Relaxed surfaces of La3BiO6 (I213)

Miller indices refer to the conventional cell with roughly a = 11.4 Å. A slab's termination, or an adsorbate's site, needn't be the most stable one. Unless it was free, the lattice is the bulk crystal's, which may come from another functional.

A (111) slab (16 Bi, 48 La and 96 O atoms), relaxed in r2SCAN with the first 71 atoms held:
160
Lattice="16.0281 0 0 8.014 13.8807 0 0 0 27.6473" pbc="T T F"
O 9.984 0.848 11.45
O 14.089 0.866 11.501
O 1.719 1.246 11.501
O 3.757 4.811 11.45
O 10.302 8.222 11.45
O 8.234 11.769 11.501
O 16.278 4.736 11.556
O 11.99 11.296 11.556
O 19.816 11.73 11.556
La 15.776 2.459 12.012
La 14.258 5.918 12.027
La 19.802 9.389 12.027
La 22.039 12.433 12.012
La 14.025 12.454 12.027
La 10.27 12.869 12.012
Bi 3.985 2.326 12.227
Bi 12.021 2.288 12.227
Bi 8.036 9.267 12.227
Bi 16.028 9.254 12.191
La 8.247 2.179 12.408
La 5.777 5.649 12.408
La 10.018 6.053 12.408
La 18.032 6.075 12.423
La 12.273 9.108 12.423
La 17.78 12.578 12.423
O 6.017 3.183 12.714
O 10.263 3.62 12.714
O 7.762 7.078 12.714
O 4.356 0.194 12.872
O 13.682 3.676 12.872
O 6.004 10.011 12.872
O 12.273 6.683 13.273
O 15.931 7.28 13.284
O 20.132 7.288 13.273
O 17.786 10.157 13.284
O 14.367 10.325 13.284
O 15.679 13.791 13.273
O 16.059 2.371 14.363
O 10.052 12.669 14.363
O 21.974 12.722 14.363
O 17.998 5.475 14.722
O 11.771 9.438 14.722
O 18.316 12.849 14.722
O 11.99 2.042 14.828
O 3.787 2.476 14.828
O 8.234 2.515 14.772
O 6.075 5.493 14.772
O 9.733 5.873 14.772
O 8.264 9.363 14.828
La 3.774 0.135 15.299
La 6.011 3.179 15.284
La 14.025 3.201 15.299
La 10.27 3.616 15.284
La 7.762 7.086 15.284
La 6.244 10.545 15.299
Bi 0 0 15.462
Bi 8.036 0.013 15.498
Bi 4.007 6.915 15.498
Bi 11.999 6.953 15.498
La 17.78 3.325 15.695
La 16.261 6.806 15.68
La 13.791 10.276 15.68
La 10.018 10.702 15.695
La 18.032 10.68 15.68
La 20.287 13.735 15.695
O 14.031 7.81 15.985
O 18.277 8.247 15.985
O 15.776 11.705 15.985
O 6.004 0.758 16.144
O 12.37 4.821 16.144
O 5.668 8.303 16.144
O 9.78 3.542 8.046
O 6.192 3.64 8.046
O 8.07 6.699 8.046
O 8.141 0.037 8.209
O 3.975 6.812 8.209
O 11.926 7.032 8.209
O 16.287 6.876 8.714
O 13.839 10.219 8.714
O 17.958 10.667 8.714
La 6.272 1.38 8.817
O 18.051 3.925 8.793
La 11.697 4.742 8.817
La 6.073 7.759 8.817
La 13.962 7.788 8.847
La 18.331 8.197 8.847
O 10.402 10.167 8.793
La 15.792 11.776 8.847
O 19.632 13.67 8.793
Bi 8.014 4.627 8.887
La 9.886 1.385 9.123
La 4.271 4.627 9.123
Bi 16.078 4.729 9.134
La 9.886 7.869 9.123
Bi 12.084 11.473 9.134
Bi 19.922 11.56 9.134
La 13.721 0.941 9.263
La 1.968 1.527 9.263
La 8.353 11.412 9.263
O 15.75 2.168 9.482
O 22.304 12.556 9.482
O 10.031 13.038 9.482
O 13.818 5.501 9.794
O 20.383 9.217 9.794
O 13.883 13.044 9.794
O 4.214 2.092 9.968
O 12.11 2.603 9.968
O 7.719 9.186 9.968
O 7.829 2.271 10.105
O 10.147 5.645 10.105
O 6.066 5.965 10.105
O 18.04 8.025 11.11
O 13.958 8.126 11.11
O 16.086 11.611 11.11
O 1.771 0.907 16.54
O 14.357 1.081 16.54
O 7.914 11.893 16.54
O 15.717 4.533 16.602
O 20.272 11.345 16.602
O 12.095 11.884 16.602
O 10.159 3.268 17.568
O 5.765 3.448 17.568
O 8.118 7.164 17.568
O 11.759 0.14 17.951
O 2.255 3.627 17.951
O 16.295 7.225 18.026
O 14.138 10.037 18.026
O 10.027 10.114 17.951
O 17.651 10.499 18.026
O 8.321 0.045 18.142
O 3.893 6.652 18.142
O 11.828 7.183 18.142
La 14.031 7.707 18.435
La 18.366 8.298 18.435
La 15.687 11.757 18.435
La 6.204 1.313 18.638
Bi 8.014 4.627 18.626
La 11.789 4.717 18.638
La 6.049 7.851 18.638
Bi 16.022 4.539 18.739
Bi 11.948 11.616 18.739
Bi 20.114 11.606 18.739
La 13.784 1.061 18.891
La 2.041 1.414 18.891
La 8.218 11.407 18.891
La 10.044 1.538 18.951
La 4.324 4.413 18.951
La 9.674 7.929 18.951
O 15.794 2.4 19.121
O 14.054 5.363 19.052
O 20.384 9.49 19.052
O 22.08 12.478 19.121
O 10.21 12.883 19.121
O 13.646 12.908 19.052
O 4.091 2.085 19.53
O 12.176 2.501 19.53
O 7.774 9.295 19.53
O 7.973 2.668 19.569
O 6.338 5.642 19.569
O 9.731 5.571 19.569

A (110) slab (8 Bi, 24 La and 48 O atoms), relaxed in r2SCAN with the first 33 atoms held:
80
Lattice="9.8151 0 0 -3.2717 9.2538 0 0 0 30.3559" pbc="T T F"
O 2.146 3.415 12.135
La 3.477 1.448 12.169
La 6.734 6.053 12.169
O 4.338 5.53 12.415
La 3.477 7.952 12.421
O -0.717 5.873 12.454
O 2.61 0.109 13.922
La 6.734 2.179 13.939
O -0.717 2.515 13.953
O 2.146 6.997 14.142
Bi 0.009 0.013 14.151
Bi 3.245 4.627 14.173
O 4.338 2.653 14.27
La -0.206 7.086 14.425
O 7.04 7.078 14.425
O 4.327 9.164 14.522
O 4.338 5.698 15.834
La 3.081 1.291 15.943
O -0.717 5.493 16.111
O 0.654 0.758 16.183
La -0.206 3.179 16.176
O 7.04 3.183 16.169
O 2.146 3.468 16.241
La 3.081 7.828 16.176
La 6.734 5.649 16.41
O 0.654 8.303 16.518
O 7.198 0.194 17.831
O 4.327 2.056 17.927
La 3.477 4.481 17.928
O -2.217 7.288 18.083
Bi 6.552 2.326 18.202
O 2.61 6.669 18.211
Bi 0.009 6.915 18.18
O 1.238 1.488 8.115
La 6.289 5.863 8.056
O 0.604 7.794 8.15
O 5.451 8.037 8.18
La -0.257 3.173 8.302
La 3.108 7.735 8.287
O 7.225 3.706 8.357
O 4.149 5.525 8.43
La 3.469 0.896 8.457
O 5.927 0.726 8.568
O 0.679 4.713 9.702
O -2.314 6.654 9.837
La -3.09 9.112 9.811
Bi 6.451 2.28 9.988
O 4.176 2.593 9.998
O 8.988 2.04 10.143
Bi 0.039 6.958 10.098
O 2.579 0.011 10.394
La 3.071 4.705 10.412
O 2.496 7.099 10.403
O 5.758 8.278 11.809
La -0.279 3.627 11.969
O 5.761 0.846 12.141
O 7.101 3.72 12.173
La 9.611 0.138 18.355
O -0.597 2.443 18.383
O 5.738 4.861 18.395
O 0.555 8.185 19.939
La 3.063 8.182 19.944
O 2.571 3.74 20.11
La 3.456 1.345 20.219
O -0.756 5.413 20.175
La 6.76 6 20.278
O 1.03 0.872 20.391
O 5.807 1.17 20.401
O 5.468 8.157 20.386
La 0.035 3.213 20.584
O 5.996 4.362 21.616
O 2.614 6.657 21.617
O 8.448 1.858 21.798
La 0.213 6.665 21.851
O -1.954 7.434 21.953
Bi 6.511 9.158 21.958
Bi 3.038 4.505 22.066
O 3.87 2.129 22.272
La 6.211 2.355 22.329
O 0.938 4.464 22.431

A (332) slab (20 Bi, 60 La and 120 O atoms), relaxed in r2SCAN with the first 78 atoms held:
200
Lattice="16.0281 0 0 0 18.7946 0 0 0 28.8777" pbc="T T F"
O 8.045 0.43 12.038
O 7.762 9.904 12.011
O 1.758 13.035 12.036
O 14.367 13.2 12.007
La 15.776 5.233 12.124
O 0.22 0.643 12.416
Bi 3.985 5.14 12.358
Bi 12.021 5.102 12.365
O 11.801 0.614 12.477
O 4.104 10.208 12.525
O 15.931 10.202 12.537
O 3.976 0.187 12.553
La 8.247 5.026 12.563
O 10.263 6.499 12.613
O 12.273 9.612 12.63
La 2.256 1.816 12.728
O 6.017 6.068 12.689
O 5.946 15.749 12.653
O 10.052 15.696 12.662
La 6.011 1.41 12.815
La 14.025 1.386 12.804
O 13.682 6.581 12.759
O 2.288 15.936 12.984
La 9.766 1.601 13.184
La 11.788 17.185 13.349
O 4.356 3.152 13.365
Bi 8.014 17.081 13.533
O 11.771 12.577 13.577
Bi 0.022 17.1 13.566
O 8.264 12.522 13.695
O 7.665 2.943 13.809
La 4.259 16.978 13.788
La 6.244 13.768 13.953
O 14.018 17.946 14.072
O 9.733 9.076 14.248
O 1.969 8.675 14.267
O 6.075 8.701 14.314
La 2.004 13.967 14.305
La 10.018 13.991 14.316
La 13.791 13.569 14.375
O 15.776 15.03 14.427
O 6.353 18.326 14.423
O 0.031 5.556 14.455
La 7.762 10.359 14.54
O 9.772 18.161 14.452
O 8.234 5.769 14.832
Bi 4.007 10.228 14.781
Bi 11.999 10.266 14.774
O 3.787 5.74 14.894
O 12.118 15.333 14.941
O 11.99 5.313 14.969
La 0.233 10.152 14.979
O 2.249 11.624 15.029
O 4.259 14.738 15.046
O 7.917 15.328 14.953
O 2.038 2.028 15.078
O 13.96 2.08 15.069
La 10.27 6.942 15.144
O 14.031 11.194 15.105
La 6.011 6.512 15.22
La 14.025 6.536 15.231
O 5.668 11.707 15.175
O 10.302 2.268 15.4
La 1.751 6.727 15.6
La 3.774 3.517 15.765
O 12.37 8.278 15.781
Bi 0 3.412 15.949
Bi 8.036 3.431 15.983
O 3.757 17.703 15.994
O 0.25 17.648 16.111
La 12.273 3.31 16.204
O 15.679 8.069 16.225
La 14.258 0.1 16.369
O 6.004 4.277 16.488
La 2.004 0.322 16.732
La 10.018 0.299 16.721
O 9.984 13.801 16.684
O 1.719 14.201 16.664
O 10.349 5.333 7.912
O 5.93 5.493 7.973
O 2.126 5.932 8.599
Bi 7.928 6.766 8.746
O 8.127 2.203 8.816
La 11.596 6.836 8.802
Bi 15.938 6.764 8.913
La 4.289 6.7 8.992
La 6.286 3.586 9.154
O 11.696 2.055 9.391
La 9.971 3.61 9.393
O 13.863 7.382 9.424
O 15.688 4.717 9.535
La 2.003 3.84 9.559
La 13.684 3.238 9.662
O 16.021 14.178 9.714
La 7.764 0.172 9.809
O 9.726 7.749 9.781
O 6.398 7.798 9.754
O 5.803 17.455 9.947
O 9.948 17.91 9.875
O 3.837 14.183 10.041
O 2.38 17.411 10.022
O 7.943 5.061 10.065
Bi 4.06 18.73 10.133
Bi 11.916 18.75 10.134
O 1.989 1.565 10.217
O 4.235 4.53 10.184
O 12.064 4.986 10.162
O 12.008 13.988 10.153
O 14.338 1.121 10.277
O 2.029 10.573 10.34
La 0.331 18.693 10.272
O 14.016 10.698 10.354
O 8.213 14.348 10.385
La 10.264 15.437 10.405
O 5.869 1.639 10.516
La 5.954 15.033 10.482
La 14.116 15.003 10.525
La 1.808 15.189 10.703
O 0.307 7.303 10.929
Bi 15.985 11.879 10.965
La 3.649 12.075 11.012
O 10.076 11.235 11.111
O 3.768 7.434 11.159
O 12.386 16.712 11.151
La 12.279 11.943 11.313
La 14.185 8.746 11.446
Bi 8.103 12.032 11.362
O 15.7 16.662 11.414
O 9.904 3.511 11.833
O 1.717 4.008 11.831
La 2.016 8.908 11.848
O 5.797 12.955 11.82
O 14.114 3.587 11.896
La 9.975 8.931 11.864
La 5.793 8.457 11.955
O 14.364 4.652 16.829
O 8.126 10.787 16.765
O 14.09 13.767 16.783
La 5.749 18.604 16.802
O 7.724 1.337 16.901
O 1.774 4.486 16.85
La 15.746 15.47 16.964
O 0.242 10.962 17.232
Bi 3.889 15.262 17.158
Bi 12.002 15.309 17.248
O 4.067 1.629 17.434
O 15.924 1.648 17.364
O 5.744 7.151 17.422
O 3.854 10.387 17.44
O 11.809 10.947 17.361
O 12.263 1.127 17.511
O 10.143 6.982 17.455
La 14.006 11.531 17.549
La 2.303 12.041 17.459
La 8.214 15.186 17.471
O 10.312 16.794 17.501
O 13.709 16.843 17.538
O 5.948 16.298 17.631
La 6.034 11.644 17.691
O 2.241 7.4 17.772
O 4.32 13.329 17.863
La 9.653 11.8 18.046
Bi 8.004 8.492 18.258
La 11.777 8.602 18.25
O 7.703 13.158 18.345
O 11.747 3.984 18.372
Bi 15.994 8.447 18.35
O 14.036 9.304 18.544
O 8.309 3.904 18.581
La 4.309 8.337 18.63
La 6.195 5.241 18.849
O 1.955 0.094 19.034
O 6.323 9.645 19.011
O 9.71 9.582 19.038
O 9.67 0.558 19.083
La 13.77 5.061 19.142
La 2.019 5.389 19.077
La 10.032 5.525 19.122
O 15.778 6.411 19.124
O 6.053 0.065 19.188
La 7.676 1.809 19.241
O 0.037 15.798 19.269
O 12.154 6.58 19.529
O 7.955 6.73 19.534
Bi 3.945 1.754 19.579
Bi 12.061 1.759 19.559
O 4.074 6.145 19.596
La 0.156 1.607 19.748
O 2.163 3.045 19.723
O 5.615 3.069 19.674
O 12.018 15.645 19.707
O 8.221 16.212 19.67
O 14.052 2.694 19.809
La 5.957 16.705 19.941
La 13.977 16.877 19.938
La 10.324 17.177 19.859
O 3.787 16.279 20.148
O 12.408 18.537 20.203
La 1.647 17.017 20.267
O 15.746 18.386 20.697

A (110) slab (8 Bi, 24 La and 48 O atoms), relaxed in r2SCAN with the first 34 atoms held:
80
Lattice="9.8151 0 0 -3.2717 9.2538 0 0 0 30.1994" pbc="T T F"
O 5.826 0.866 12.047
La -0.191 3.201 12.111
O 3.926 5.384 12.118
La 3.066 7.806 12.111
O 5.418 8.095 12.176
La 3.462 1.022 12.345
O 7.198 3.676 12.454
O 0.654 4.821 13.766
O -2.217 6.683 13.863
La -3.066 9.108 13.863
O 4.327 2.661 14.018
O -0.661 2.042 14.146
Bi 6.552 2.288 14.115
Bi 0.009 6.953 14.137
La 3.081 4.762 14.348
O 2.61 7.103 14.334
O 2.504 0.184 14.365
O 5.776 8.222 15.834
La -0.206 3.616 15.866
O 7.04 3.62 15.873
La 3.477 1.448 16.118
O 2.146 3.415 16.084
La 6.734 6.053 16.118
O 5.776 0.848 16.152
O 4.338 5.53 16.364
O -0.717 5.873 16.403
La 3.477 7.952 16.37
O 2.61 0.109 17.872
La 6.734 2.179 17.889
O -0.717 2.515 17.902
Bi 0.009 0.013 18.1
Bi 3.245 4.627 18.122
O 2.146 6.997 18.091
O 4.338 2.653 18.219
O 5.218 7.725 7.828
O 2.524 3.61 7.923
La 3.039 8.34 8
La 3.457 1.465 8.234
O -0.879 5.373 8.193
La 6.727 6.138 8.195
O 0.653 8.408 8.189
O 5.897 1.276 8.391
La 0.301 3.384 8.407
O 1.214 1.068 8.68
O 5.86 4.752 9.788
La 0.15 6.854 9.787
O 2.616 7.116 9.872
Bi 3.273 4.64 10.003
Bi 9.758 0.127 10.082
O 8.721 2.352 10.079
O -2.293 7.248 10.097
O 3.815 2.446 10.391
La 6.352 2.472 10.353
O 1.037 4.491 10.388
O 1.018 1.042 11.762
La 6.318 5.934 11.878
O 0.478 7.808 12.091
La -0.189 7.123 18.36
O 7.09 7.077 18.396
O 4.319 9.189 18.456
O 4.363 5.569 19.791
La 3.103 1.313 19.905
O 0.648 0.856 20.084
La -0.212 3.247 20.145
O 7.069 3.28 20.097
La 3.183 7.731 20.141
O 2.153 3.468 20.222
O -0.568 5.703 20.383
O 0.742 8.336 20.469
La 6.664 6.128 20.627
O 5.156 7.907 21.319
O 4.459 2.211 21.585
La 3.563 4.456 21.77
O 2.315 6.325 21.829
O -1.893 7.742 21.903
Bi 6.535 2.688 22.045
Bi 0.162 6.953 21.968
O -0.78 2.358 22.149
La 9.724 0.17 22.201
O 5.91 4.66 22.378

A (210) slab (20 Bi, 60 La and 120 O atoms), relaxed in r2SCAN:
200
Lattice="11.3335 0 0 0 25.3426 0 0 0 28.3531" pbc="T T F"
O 9.763 19.317 7.84
Bi 5.696 2.237 7.875
Bi 5.757 14.993 7.94
O 7.026 0.693 8.134
La 8.386 20.944 8.168
La 8.424 8.704 8.4
O 10.309 12.878 8.383
O 4.229 1.041 8.644
O 6.4 13.172 8.573
O 4.326 19.719 8.63
O 1.256 7.127 8.725
O 6.773 7.158 8.715
O 9.581 6.845 9.143
La 5.1 11.185 9.125
O 2.916 12.046 9.052
La 8.967 17.603 9.109
La 11.213 23.73 9.089
O 7.159 15.896 9.162
La 3.367 17.839 9.154
O 7.294 19.275 9.196
La 8.05 5.109 9.287
La 2.453 5.348 9.327
O 4.254 15.464 9.336
La 5.603 24.384 9.274
La 0.32 11.554 9.374
O 6.668 22.238 9.392
O 6.407 3.176 9.605
O 10.322 9.574 9.571
O 1.337 22.111 9.588
O 7.305 10.033 9.742
O 1.811 3.223 9.822
O 9.573 3.424 9.766
La 8.794 13.786 9.782
O 9.811 21.799 9.77
O 9.415 24.646 9.95
O 4.303 9.134 9.97
La 8.453 1.358 10.131
O 9.979 15.731 10.072
Bi 0.144 20.208 10.166
Bi 5.646 20.261 10.213
Bi 11.265 7.602 10.257
O 1.636 18.2 10.524
La 2.757 1.218 10.596
O 1.077 24.829 10.594
O 4.33 5.931 10.683
Bi 5.657 7.672 10.666
La 3.007 13.674 10.742
O 4.006 24.4 10.807
O 9.943 18.611 11
O 10 12.218 11.058
O 4.528 18.092 11.08
O 6.829 25.144 11.118
O 1.21 5.625 11.228
O 4.793 12.044 11.199
La 11.275 3.544 11.412
O 7.384 5.457 11.368
La 5.883 16.049 11.438
La 8.222 22.93 11.439
La 2.43 22.822 11.505
O 1.526 11.836 11.582
La 8.829 10.288 11.702
La 0.076 16.664 11.705
La 5.542 4.036 11.893
La 3.178 10.105 11.937
O 9.631 1.753 12.138
O 7.315 14.139 12.121
O 1.35 14.718 12.081
O 0.894 20.738 12.137
O 4.04 21.216 12.146
O 4.501 1.908 12.181
O 7.503 20.786 12.223
O 1.363 1.9 12.523
O 9.428 8.201 12.542
O 1.488 8.616 12.52
O 4.283 14.791 12.472
La 2.846 19.132 12.548
Bi 11.194 0.014 12.825
La 2.72 6.559 12.835
O 4.472 8.156 12.762
Bi 5.538 25.27 12.915
Bi 0.062 12.75 12.96
La 8.643 18.855 13.026
Bi 5.82 12.685 13.089
O 7.042 17.094 13.104
O 9.836 23.456 13.061
La 8.46 6.228 13.347
O 7.147 10.928 13.286
O 3.894 4.58 13.432
O 10.215 4.491 13.495
O 9.919 16.767 13.478
O 6.848 23.369 13.482
O 1.441 23.72 13.522
O 1.62 17.38 13.648
O 10.294 10.833 13.691
La 5.735 21.233 13.819
O 4.143 10.966 13.891
O 6.915 4.173 14.017
La 2.982 2.534 14.177
La 8.778 2.534 14.177
La 11.199 8.65 14.161
La 2.603 15.206 14.177
La 8.319 15.206 14.177
La 11.199 21.761 14.192
O 6.915 0.896 14.336
La 5.735 9.178 14.535
O 4.143 19.445 14.463
O 1.62 13.031 14.705
O 10.294 19.578 14.662
O 1.441 6.692 14.831
O 3.894 0.489 14.921
O 10.215 0.578 14.859
O 6.848 7.042 14.871
O 9.919 13.644 14.875
La 8.46 24.183 15.006
O 7.147 19.484 15.067
O 7.042 13.317 15.25
O 9.836 6.955 15.292
La 8.643 11.556 15.327
Bi 5.82 17.726 15.264
Bi 5.538 5.141 15.438
Bi 0.062 17.661 15.393
Bi 11.194 5.054 15.529
La 2.72 23.852 15.519
O 4.472 22.255 15.591
O 1.363 3.168 15.83
La 2.846 11.279 15.806
O 1.488 21.795 15.833
O 9.428 22.21 15.811
O 4.283 15.62 15.881
O 7.503 9.625 16.13
O 4.501 3.16 16.172
O 9.631 3.315 16.215
O 4.04 9.195 16.207
O 0.894 9.673 16.216
O 7.315 16.272 16.232
O 1.35 15.693 16.272
La 3.178 20.306 16.416
La 5.542 1.033 16.46
La 0.076 13.747 16.648
La 8.829 20.124 16.651
La 2.43 7.59 16.848
O 1.526 18.575 16.771
La 11.275 1.525 16.941
La 8.222 7.481 16.914
La 5.883 14.362 16.915
O 7.384 24.955 16.985
O 1.21 24.786 17.126
O 6.829 5.267 17.235
O 4.793 18.367 17.154
O 4.528 12.32 17.273
O 10 18.193 17.295
O 9.943 11.8 17.353
O 4.006 6.012 17.546
La 3.007 16.737 17.611
Bi 5.657 22.739 17.687
O 4.33 24.48 17.67
La 2.757 3.851 17.757
O 1.077 5.582 17.759
O 1.636 12.211 17.829
Bi 5.646 10.15 18.14
Bi 11.265 22.809 18.096
La 8.453 3.71 18.222
Bi 0.144 10.203 18.187
O 9.979 14.68 18.281
O 9.415 5.765 18.403
O 4.303 21.277 18.383
O 1.811 1.845 18.531
O 9.573 1.644 18.587
O 9.811 8.612 18.583
La 8.794 16.625 18.571
O 7.305 20.378 18.611
O 6.407 1.893 18.748
O 1.337 8.3 18.765
O 10.322 20.837 18.782
O 6.668 8.173 18.961
O 4.254 14.947 19.017
La 0.32 18.857 18.979
La 2.453 25.063 19.026
La 5.603 6.027 19.079
La 8.05 25.302 19.066
O 7.294 11.136 19.157
La 3.367 12.572 19.2
La 8.967 12.808 19.244
O 7.159 14.515 19.191
La 5.1 19.226 19.228
O 9.581 23.566 19.21
La 11.213 6.681 19.264
O 2.916 18.365 19.301
O 1.256 23.284 19.628
O 6.773 23.253 19.638
O 4.229 4.027 19.709
O 4.326 10.692 19.723
O 6.4 17.239 19.78
O 10.309 17.533 19.97
La 8.424 21.707 19.953
O 7.026 4.376 20.219
La 8.386 9.467 20.185
Bi 5.757 15.418 20.413
Bi 5.696 2.831 20.478
O 9.763 11.094 20.513

A (211) slab (12 Bi, 36 La and 72 O atoms), relaxed in r2SCAN with the first 49 atoms held:
120
Lattice="9.8151 0 0 0 16.0281 0 0 0 29.5346" pbc="T T F"
O 2.61 7.983 12.447
O 7.598 0.252 12.461
La 0.191 4.24 12.583
Bi 0.009 8.014 12.693
Bi 0.009 16.006 12.731
O 2.146 12.052 12.775
O 2.555 4.227 12.92
O 7.04 11.769 12.856
La 9.609 11.769 12.864
O 2.61 15.809 12.881
O 7.61 3.91 13.057
O 7.598 8.111 13.065
O 0.496 2.01 13.588
La 3.066 2.004 13.584
La 3.081 10.018 13.605
La 3.477 13.773 13.729
O 5.418 6.045 13.82
O 5.418 1.939 13.873
O 0.496 6.256 14.025
La 3.066 6.263 14.02
O 5.776 14.309 14
O 0.654 9.675 14.08
La 6.749 0.252 14.886
O 4.327 11.672 14.942
Bi 6.516 4.007 15.032
Bi 6.552 12.043 15.044
O 9.154 12.271 15.141
La 6.353 7.781 15.166
O 3.926 8.363 15.225
O 9.048 15.778 15.216
O 7.198 10.011 15.789
O 2.555 2.068 15.897
O 7.61 5.765 15.935
O 2.504 13.991 15.88
La 0.191 1.77 16.054
O 7.61 2.346 16.103
O 2.555 5.726 16.278
La 9.625 10.251 16.323
La 0.191 6.011 16.458
La 0.206 14.025 16.479
O 1.055 8.266 17.088
O 5.882 15.997 17.074
La 3.462 12.254 17.21
Bi 3.281 0 17.32
O 5.418 4.038 17.402
Bi 3.281 7.992 17.358
O 0.496 3.755 17.483
La 3.066 3.755 17.491
O 5.826 12.241 17.547
O 8.869 0.054 8.049
O 8.711 4.07 8.132
Bi 6.858 7.911 8.239
La 6.853 12.196 8.159
O 4.114 3.338 8.446
La 6.323 3.822 8.385
O 9.062 12.096 8.362
Bi 6.715 0.05 8.465
O 8.882 7.731 8.502
O 7.111 9.912 8.526
La 9.652 2.041 8.973
La 0.002 9.996 9.02
La 0.261 5.725 9.133
O 7.294 14.176 9.191
O 2.178 9.766 9.338
O 7.317 1.955 9.371
O 2.416 6.315 9.438
La 9.792 14.223 9.389
O 2.299 13.82 9.51
O 5.735 11.952 10.023
O 6.037 7.713 10.143
O 1.06 3.66 10.249
Bi 3.325 4.019 10.324
La 3.42 8.176 10.304
O 5.614 16.018 10.305
O 5.988 4.331 10.486
Bi 3.431 12.119 10.519
O 0.667 0.365 10.552
La 3.211 15.8 10.625
O 9.077 5.951 11.227
O 9.094 10.142 11.162
O 3.839 2.062 11.251
La 6.657 10.035 11.347
O 4.255 13.795 11.511
O 9.109 13.718 11.561
La 6.258 2.077 11.663
O 4.379 10.028 11.692
La 6.66 14.061 11.681
La 6.819 6.002 11.92
O 5.824 7.738 17.449
O 1.021 0.08 17.703
O 0.952 11.961 17.764
O 3.652 10.026 18.041
La 6.392 1.989 18.269
La 6.282 9.922 18.297
O 8.594 14.069 18.326
La 6.752 5.731 18.407
O 8.673 9.853 18.458
La 6.312 14.305 18.618
O 3.864 1.649 18.73
O 9.132 6.326 18.678
O 3.731 14.393 18.658
O 7.811 3.573 19.172
La 0.265 8.338 19.452
O 7.303 0.207 19.639
Bi 9.781 4.019 19.566
Bi 9.644 11.959 19.596
La 9.514 15.808 19.716
O 2.748 4.302 19.901
O 2.454 7.786 20.029
O 0.636 1.979 20.154
O 5.569 5.721 20.35
O 5.487 9.174 20.268
O 1.07 10.453 20.428
La 3.52 10.056 20.517
O 4.231 12.189 20.463
O 0.758 13.746 20.462
La 2.831 1.995 20.758
La 3.665 6.094 20.926
La 2.988 13.97 20.868
O 3.015 0.051 21.639
